Relaxed surfaces of La2Na2Cs4H3F9 (Pm-3m)

Miller indices refer to the conventional cell with roughly a = 9.4 Å. A slab's termination, or an adsorbate's site, needn't be the most stable one. Unless it was free, the lattice is the bulk crystal's, which may come from another functional.

A (110) slab (16 Cs, 36 F, 12 H, 8 La and 8 Na atoms), relaxed in r2SCAN with the first 32 atoms held:
80
Lattice="9.3012 0 0 0 13.1538 0 0 0 29.5405" pbc="T T F"
Cs 2.356 0 13.083
Cs 6.945 0 13.083
Na 0 3.288 13.126
F 2.332 3.288 13.126
La 4.651 3.288 13.126
F 6.969 3.288 13.126
Na 0 9.865 13.126
F 2.332 9.865 13.126
La 4.651 9.865 13.126
F 6.969 9.865 13.126
Cs 2.356 6.577 13.17
Cs 6.945 6.577 13.17
H 0 1.648 14.767
F 4.651 1.649 14.766
F 0 4.937 14.775
F 4.651 4.936 14.774
F 0 8.217 14.775
F 4.651 8.218 14.774
H 0 11.506 14.767
F 4.651 11.505 14.766
La 0 0 16.415
H 2.33 0 16.415
Na 4.651 0 16.415
H 6.971 0 16.415
Cs 2.356 3.332 16.415
Cs 6.945 3.332 16.415
La 0 6.577 16.415
F 2.33 6.577 16.415
Na 4.651 6.577 16.415
F 6.972 6.577 16.415
Cs 2.356 9.822 16.415
Cs 6.945 9.822 16.415
F 0 1.816 8.477
H 0 4.637 8.459
H 0 8.517 8.459
F 0 11.338 8.477
La 0 6.577 9.529
H 2.423 6.577 9.732
H 6.878 6.577 9.732
La 0 0 9.756
F 2.395 0 9.936
F 6.906 0 9.936
Cs 2.143 3.24 9.897
Cs 7.158 3.24 9.897
Cs 2.143 9.914 9.897
Cs 7.158 9.914 9.897
Na 4.651 0 10.092
Na 4.651 6.577 10.072
F 4.651 1.709 11.416
F 4.651 4.889 11.446
H 0 5.077 11.428
H 0 8.076 11.428
F 4.651 8.265 11.446
F 4.651 11.445 11.416
F 0 1.591 11.537
F 0 11.562 11.537
F 4.651 1.703 18.016
F 4.651 4.882 17.998
F 4.651 8.272 17.998
F 4.651 11.45 18.016
F 0 4.999 18.114
F 0 8.155 18.114
H 0 1.524 18.182
H 0 11.63 18.182
Na 0 3.267 19.406
Na 0 9.887 19.406
F 2.266 3.313 19.594
F 7.035 3.313 19.594
Cs 2.536 6.577 19.638
Cs 6.766 6.577 19.638
F 2.266 9.84 19.594
F 7.035 9.84 19.594
Cs 2.562 0 19.717
Cs 6.739 0 19.717
La 4.651 3.296 19.789
La 4.651 9.858 19.789
F 4.651 1.484 21.097
F 4.651 5.129 21.052
F 4.651 8.025 21.052
F 4.651 11.67 21.097

A (110) slab (16 Cs, 36 F, 12 H, 8 La and 8 Na atoms), relaxed in r2SCAN with the first 40 atoms held:
80
Lattice="9.3012 0 0 0 13.1538 0 0 0 27.8942" pbc="T T F"
Cs 2.356 0 11.435
Cs 6.945 0 11.435
Na 0 3.288 11.478
F 2.332 3.288 11.478
La 4.651 3.288 11.478
F 6.969 3.288 11.478
Cs 2.356 6.577 11.522
Cs 6.945 6.577 11.522
Na 0 9.865 11.478
F 2.332 9.865 11.478
La 4.651 9.865 11.478
F 6.969 9.865 11.478
H 0 1.648 13.119
F 4.651 1.649 13.118
F 0 4.937 13.127
F 4.651 4.936 13.126
F 0 8.217 13.127
F 4.651 8.218 13.126
H 0 11.506 13.119
F 4.651 11.505 13.118
La 0 0 14.767
H 2.33 0 14.767
Na 4.651 0 14.767
H 6.971 0 14.767
Cs 2.356 3.332 14.767
Cs 6.945 3.332 14.767
La 0 6.577 14.767
F 2.33 6.577 14.767
Na 4.651 6.577 14.767
F 6.972 6.577 14.767
Cs 2.356 9.822 14.767
Cs 6.945 9.822 14.767
H 0 1.648 16.415
F 4.651 1.649 16.416
F 0 4.937 16.407
F 4.651 4.936 16.408
F 0 8.217 16.407
F 4.651 8.218 16.408
H 0 11.506 16.415
F 4.651 11.505 16.416
La 0 6.577 7.745
La 0 0 8.044
F 2.321 0 8.249
F 6.981 0 8.249
Cs 2.346 3.385 8.334
Cs 6.955 3.385 8.334
Na 4.651 6.577 8.32
Cs 2.346 9.769 8.334
Cs 6.955 9.769 8.334
Na 4.651 0 8.367
H 2.209 6.577 8.444
H 7.092 6.577 8.444
H 0 5.11 9.557
H 0 8.043 9.557
F 0 1.538 9.726
F 0 11.615 9.726
F 4.651 1.674 9.776
F 4.651 4.918 9.819
F 4.651 8.236 9.819
F 4.651 11.48 9.776
Na 0 3.239 17.794
Na 0 9.915 17.794
F 2.28 3.349 17.934
F 7.021 3.349 17.934
F 2.28 9.805 17.934
F 7.021 9.805 17.934
Cs 2.549 6.577 17.993
Cs 6.752 6.577 17.993
Cs 2.53 0 18.125
Cs 6.771 0 18.125
La 4.651 3.288 18.151
La 4.651 9.866 18.151
F 4.651 5.105 19.449
F 4.651 8.049 19.449
F 4.651 1.506 19.507
F 4.651 11.648 19.507
F 0 1.716 19.719
F 0 11.438 19.719
H 0 1.945 20.621
H 0 11.209 20.621

A (110) slab (16 Cs, 36 F, 12 H, 8 La and 8 Na atoms), relaxed in r2SCAN with the first 40 atoms held:
80
Lattice="9.3012 0 0 0 13.1538 0 0 0 27.8942" pbc="T T F"
Cs 2.356 0 11.435
Cs 6.945 0 11.435
Na 0 3.288 11.478
F 2.332 3.288 11.478
La 4.651 3.288 11.478
F 6.969 3.288 11.478
Cs 2.356 6.577 11.522
Cs 6.945 6.577 11.522
Na 0 9.865 11.478
F 2.332 9.865 11.478
La 4.651 9.865 11.478
F 6.969 9.865 11.478
H 0 1.648 13.119
F 4.651 1.649 13.118
F 0 4.937 13.127
F 4.651 4.936 13.126
F 0 8.217 13.127
F 4.651 8.218 13.126
H 0 11.506 13.119
F 4.651 11.505 13.118
La 0 0 14.767
H 2.33 0 14.767
Na 4.651 0 14.767
H 6.971 0 14.767
Cs 2.356 3.332 14.767
Cs 6.945 3.332 14.767
La 0 6.577 14.767
F 2.33 6.577 14.767
Na 4.651 6.577 14.767
F 6.972 6.577 14.767
Cs 2.356 9.822 14.767
Cs 6.945 9.822 14.767
H 0 1.648 16.415
F 4.651 1.649 16.416
F 0 4.937 16.407
F 4.651 4.936 16.408
F 0 8.217 16.407
F 4.651 8.218 16.408
H 0 11.506 16.415
F 4.651 11.505 16.416
La 0 6.577 7.737
La 0 0 8.038
F 2.317 0 8.267
F 6.984 0 8.267
Cs 2.338 3.361 8.33
Cs 6.963 3.361 8.33
H 2.269 6.577 8.346
Na 4.651 6.577 8.349
H 7.032 6.577 8.346
Cs 2.338 9.793 8.33
Cs 6.963 9.793 8.33
Na 4.651 0 8.364
H 0 5.139 9.565
H 0 8.014 9.565
F 0 1.556 9.706
F 0 11.598 9.706
F 4.651 1.669 9.783
F 4.651 4.914 9.81
F 4.651 8.24 9.81
F 4.651 11.485 9.783
Na 0 3.237 17.802
Na 0 9.916 17.802
F 2.282 3.349 17.925
F 7.019 3.349 17.925
F 2.282 9.805 17.925
F 7.019 9.805 17.925
Cs 2.549 6.577 18.002
Cs 6.752 6.577 18.002
Cs 2.53 0 18.128
Cs 6.771 0 18.128
La 4.651 3.287 18.153
La 4.651 9.866 18.153
F 4.651 5.105 19.449
F 4.651 8.049 19.449
F 4.651 1.504 19.506
F 4.651 11.649 19.506
F 0 1.702 19.717
F 0 11.452 19.717
H 0 1.876 20.632
H 0 11.278 20.632

A (210) slab (24 Cs, 54 F, 18 H, 12 La and 12 Na atoms), relaxed in r2SCAN with the first 60 atoms held:
120
Lattice="9.3012 0 0 0 20.798 0 0 0 31.9698" pbc="T T F"
Cs 2.356 17.692 13.342
Cs 6.945 17.692 13.342
H 0 2.075 13.386
F 4.651 2.074 13.387
Cs 2.356 7.321 13.397
Cs 6.945 7.321 13.397
F 0 12.473 13.387
F 4.651 12.475 13.386
Na 0 0 14.424
F 2.332 0 14.424
La 4.651 0 14.424
F 6.969 0 14.424
H 0 5.202 14.428
F 4.651 5.202 14.429
La 0 10.399 14.424
F 2.33 10.399 14.424
Na 4.651 10.399 14.424
F 6.972 10.399 14.424
H 0 15.596 14.419
F 4.651 15.596 14.418
Cs 2.356 13.477 15.45
Cs 6.945 13.477 15.45
Cs 2.356 3.106 15.505
Cs 6.945 3.106 15.505
F 0 8.325 15.461
F 4.651 8.323 15.462
H 0 18.723 15.461
F 4.651 18.724 15.461
F 0 1.043 16.509
F 4.651 1.042 16.507
Na 0 6.239 16.503
F 2.332 6.239 16.503
La 4.651 6.239 16.503
F 6.969 6.239 16.503
F 0 11.436 16.498
F 4.651 11.437 16.5
La 0 16.638 16.503
H 2.33 16.638 16.503
Na 4.651 16.638 16.503
H 6.971 16.638 16.503
F 0 4.154 17.546
F 4.651 4.156 17.545
Cs 2.356 9.373 17.502
Cs 6.945 9.373 17.502
H 0 14.554 17.546
F 4.651 14.553 17.546
Cs 2.356 19.799 17.557
Cs 6.945 19.799 17.557
La 0 2.08 18.583
F 2.33 2.08 18.583
Na 4.651 2.08 18.583
F 6.972 2.08 18.583
H 0 7.277 18.579
F 4.651 7.276 18.577
Na 0 12.479 18.583
F 2.332 12.479 18.583
La 4.651 12.479 18.583
F 6.969 12.479 18.583
H 0 17.681 18.588
F 4.651 17.681 18.589
F 0 16.996 8.395
Cs 2.144 15.261 9.407
Cs 7.157 15.261 9.407
F 0 20.685 9.444
La 0 18.542 10.087
H 0 13.323 10.157
F 4.651 13.401 10.323
F 2.381 18.558 10.287
F 6.92 18.558 10.287
H 0 2.771 10.516
Na 4.651 18.547 10.494
F 4.651 16.483 11.097
Cs 2.088 0.877 11.309
Cs 7.213 0.877 11.309
Cs 2.456 11.207 11.442
Cs 6.846 11.207 11.442
F 0 16.566 11.357
H 0 6.461 11.665
La 0 4.275 12.171
H 2.416 4.158 12.266
H 6.885 4.158 12.266
F 0 9.552 12.307
Na 0 14.453 12.332
F 2.335 14.561 12.349
F 6.967 14.561 12.349
F 0 19.573 12.257
F 4.651 19.803 12.293
F 4.651 9.384 12.353
La 4.651 14.514 12.357
Na 4.651 4.069 12.566
F 4.651 10.255 19.328
F 4.651 0.008 19.541
Cs 2.383 5.204 19.53
Cs 6.918 5.204 19.53
Cs 2.567 15.564 19.678
Cs 6.734 15.564 19.678
F 0 0.159 19.879
H 0 10.651 20.017
H 2.22 8.078 20.268
H 7.081 8.078 20.268
F 4.651 13.764 20.449
Na 0 18.848 20.379
Na 4.651 8.33 20.458
F 0 3.26 20.619
La 0 8.448 20.574
F 2.27 18.831 20.571
F 7.031 18.831 20.571
F 4.651 3.284 20.708
La 4.651 18.741 20.74
F 4.651 6.312 21.516
F 4.651 16.633 21.473
Cs 2.531 1.177 21.691
Cs 6.771 1.177 21.691
H 0 6.761 22.143
Na 0 4.601 22.417
F 4.651 20.159 22.494
F 2.328 4.214 22.59
F 6.973 4.214 22.59
La 4.651 4.39 22.708
F 4.651 2.345 23.549

A (100) slab (16 Cs, 36 F, 12 H, 8 La and 8 Na atoms), relaxed in r2SCAN with the first 40 atoms held:
80
Lattice="9.3012 0 0 0 9.3012 0 0 0 32.6527" pbc="T T F"
H 0 0 12.831
F 4.651 0 12.83
Cs 2.356 2.356 12.805
Cs 6.945 2.356 12.805
F 0 4.651 12.83
F 4.651 4.651 12.832
Cs 2.356 6.945 12.805
Cs 6.945 6.945 12.805
La 0 0 15.162
H 2.33 0 15.162
Na 4.651 0 15.162
H 6.971 0 15.162
H 0 2.33 15.162
F 4.651 2.332 15.162
Na 0 4.651 15.162
F 2.332 4.651 15.162
La 4.651 4.651 15.162
F 6.969 4.651 15.162
H 0 6.971 15.162
F 4.651 6.969 15.162
H 0 0 17.492
F 4.651 0 17.493
Cs 2.356 2.356 17.518
Cs 6.945 2.356 17.518
F 0 4.651 17.493
F 4.651 4.651 17.491
Cs 2.356 6.945 17.518
Cs 6.945 6.945 17.518
Na 0 0 19.812
F 2.332 0 19.812
La 4.651 0 19.812
F 6.969 0 19.812
F 0 2.332 19.812
F 4.651 2.33 19.812
La 0 4.651 19.812
F 2.33 4.651 19.812
Na 4.651 4.651 19.812
F 6.972 4.651 19.812
F 0 6.969 19.812
F 4.651 6.972 19.812
H 0 0 7.944
F 4.651 0 8.2
F 0 4.651 8.2
F 4.651 4.651 8.175
Cs 2.418 2.418 8.27
Cs 6.884 2.418 8.27
Cs 2.418 6.884 8.27
Cs 6.884 6.884 8.27
Na 0 0 10.338
Na 4.651 4.651 10.443
F 2.337 0 10.48
La 4.651 0 10.515
F 6.964 0 10.48
F 0 2.337 10.48
F 4.651 2.328 10.507
La 0 4.651 10.515
F 2.328 4.651 10.507
F 6.973 4.651 10.507
F 0 6.964 10.48
F 4.651 6.973 10.507
F 4.651 0 22.119
F 0 4.651 22.119
Cs 2.329 2.329 22.162
Cs 6.972 2.329 22.162
F 4.651 4.651 22.187
Cs 2.329 6.972 22.162
Cs 6.972 6.972 22.162
H 0 0 22.552
Na 4.651 0 24.322
F 4.651 2.362 24.345
Na 0 4.651 24.322
F 2.362 4.651 24.345
F 6.939 4.651 24.345
F 4.651 6.939 24.345
H 2.284 0 24.436
H 7.018 0 24.436
H 0 2.284 24.436
La 4.651 4.651 24.431
H 0 7.018 24.436
La 0 0 24.773

A (111) slab (16 Cs, 36 F, 12 H, 8 La and 8 Na atoms), relaxed in r2SCAN with the first 40 atoms held:
80
Lattice="13.1538 0 0 6.5769 11.3916 0 0 0 25.7953" pbc="T T F"
Cs 0 0 10.839
H 4.929 2.846 10.896
H 8.225 2.846 10.896
F 11.514 2.851 10.889
F 14.793 2.851 10.889
H 6.577 5.7 10.896
Cs 9.909 5.721 10.911
F 13.154 5.699 10.895
Cs 16.399 5.721 10.911
F 8.226 8.546 10.889
F 11.513 8.542 10.895
F 14.795 8.542 10.895
F 18.082 8.546 10.889
Cs 13.154 11.341 10.911
F 9.865 11.386 10.889
F 16.442 11.386 10.889
Na 3.288 1.899 12.235
Na 9.865 1.899 12.235
Na 6.577 7.594 12.235
Na 13.154 7.594 12.235
F 4.937 0.947 13.582
F 8.217 0.947 13.582
H 1.648 0.951 13.575
H 11.506 0.951 13.575
F 3.288 3.803 13.582
Cs 6.577 3.797 13.631
F 9.865 3.803 13.582
Cs 13.154 3.848 13.56
F 4.928 6.642 13.582
F 8.226 6.642 13.582
F 11.513 6.647 13.575
F 14.795 6.647 13.575
H 6.577 9.489 13.575
Cs 9.909 9.468 13.56
F 13.154 9.489 13.575
Cs 16.399 9.468 13.56
La 0 0 14.92
La 6.577 0 14.92
La 3.288 5.696 14.92
La 9.865 5.696 14.92
Cs 6.658 8.222 7.571
H 6.206 2.266 7.725
Cs 2.983 1.709 8.078
Cs 10.208 1.671 8.128
F 8.265 10.511 8.231
F 13.138 1.854 8.33
Cs 13.196 7.698 8.311
F 18.109 10.447 8.252
F 11.296 4.628 8.441
F 15.045 4.555 8.438
F 9.579 7.5 8.388
F 16.308 7.515 8.373
F 11.662 10.342 8.433
F 14.821 10.689 8.471
H 6.477 5.541 8.734
La 6.552 3.483 9.471
La 13.159 3.815 9.48
La 9.868 9.468 9.488
La 16.444 9.479 9.488
H 6.543 5.836 10.084
Cs 13.154 7.598 16.029
Cs 3.348 1.929 16.082
Cs 9.807 1.93 16.081
F 6.578 2.001 16.107
F 5.019 4.704 16.112
F 8.134 4.706 16.112
Cs 6.576 7.529 16.112
F 11.573 4.74 16.175
F 14.732 4.746 16.175
F 9.89 7.656 16.168
F 16.424 7.657 16.167
F 11.473 10.388 16.176
F 14.832 10.382 16.175
H 13.159 1.945 16.271
H 8.27 10.421 16.257
H 18.033 10.428 16.256
Na 13.154 3.797 17.308
Na 9.864 9.493 17.312
Na 16.443 9.493 17.312
Na 6.577 3.8 17.393

A (111) slab (16 Cs, 36 F, 12 H, 8 La and 8 Na atoms), relaxed in r2SCAN with the first 40 atoms held:
80
Lattice="13.1538 0 0 6.5769 11.3916 0 0 0 25.7953" pbc="T T F"
Cs 0 0 10.839
H 4.929 2.846 10.896
H 8.225 2.846 10.896
F 11.514 2.851 10.889
F 14.793 2.851 10.889
H 6.577 5.7 10.896
Cs 9.909 5.721 10.911
F 13.154 5.699 10.895
Cs 16.399 5.721 10.911
F 8.226 8.546 10.889
F 11.513 8.542 10.895
F 14.795 8.542 10.895
F 18.082 8.546 10.889
Cs 13.154 11.341 10.911
F 9.865 11.386 10.889
F 16.442 11.386 10.889
Na 3.288 1.899 12.235
Na 9.865 1.899 12.235
Na 6.577 7.594 12.235
Na 13.154 7.594 12.235
F 4.937 0.947 13.582
F 8.217 0.947 13.582
H 1.648 0.951 13.575
H 11.506 0.951 13.575
F 3.288 3.803 13.582
Cs 6.577 3.797 13.631
F 9.865 3.803 13.582
Cs 13.154 3.848 13.56
F 4.928 6.642 13.582
F 8.226 6.642 13.582
F 11.513 6.647 13.575
F 14.795 6.647 13.575
H 6.577 9.489 13.575
Cs 9.909 9.468 13.56
F 13.154 9.489 13.575
Cs 16.399 9.468 13.56
La 0 0 14.92
La 6.577 0 14.92
La 3.288 5.696 14.92
La 9.865 5.696 14.92
Cs 6.66 8.226 7.56
H 6.234 2.287 7.705
Cs 2.985 1.707 8.081
Cs 10.211 1.668 8.125
F 18.104 10.442 8.238
F 8.269 10.51 8.223
F 13.14 1.857 8.323
Cs 13.197 7.708 8.314
F 11.29 4.622 8.445
F 15.048 4.553 8.441
F 9.585 7.501 8.386
F 16.309 7.512 8.378
F 11.655 10.364 8.44
F 14.813 10.679 8.474
H 6.474 5.548 8.74
La 6.552 3.485 9.467
La 13.159 3.815 9.482
La 9.866 9.469 9.49
La 16.446 9.479 9.49
H 6.539 5.835 10.082
Cs 3.299 1.904 16.037
Cs 9.853 1.902 16.036
H 13.148 2.057 16.016
Cs 13.154 7.596 16.038
H 8.361 10.365 16.013
H 17.953 10.354 16.012
F 6.572 1.99 16.141
F 5.011 4.716 16.15
Cs 6.578 7.585 16.063
F 8.147 4.709 16.15
F 11.564 4.772 16.212
F 14.749 4.761 16.211
F 9.894 7.632 16.207
F 16.4 7.632 16.208
F 11.501 10.382 16.211
F 14.813 10.393 16.21
Na 13.154 3.735 17.286
Na 9.81 9.526 17.288
Na 16.498 9.525 17.288
Na 6.577 3.799 17.352
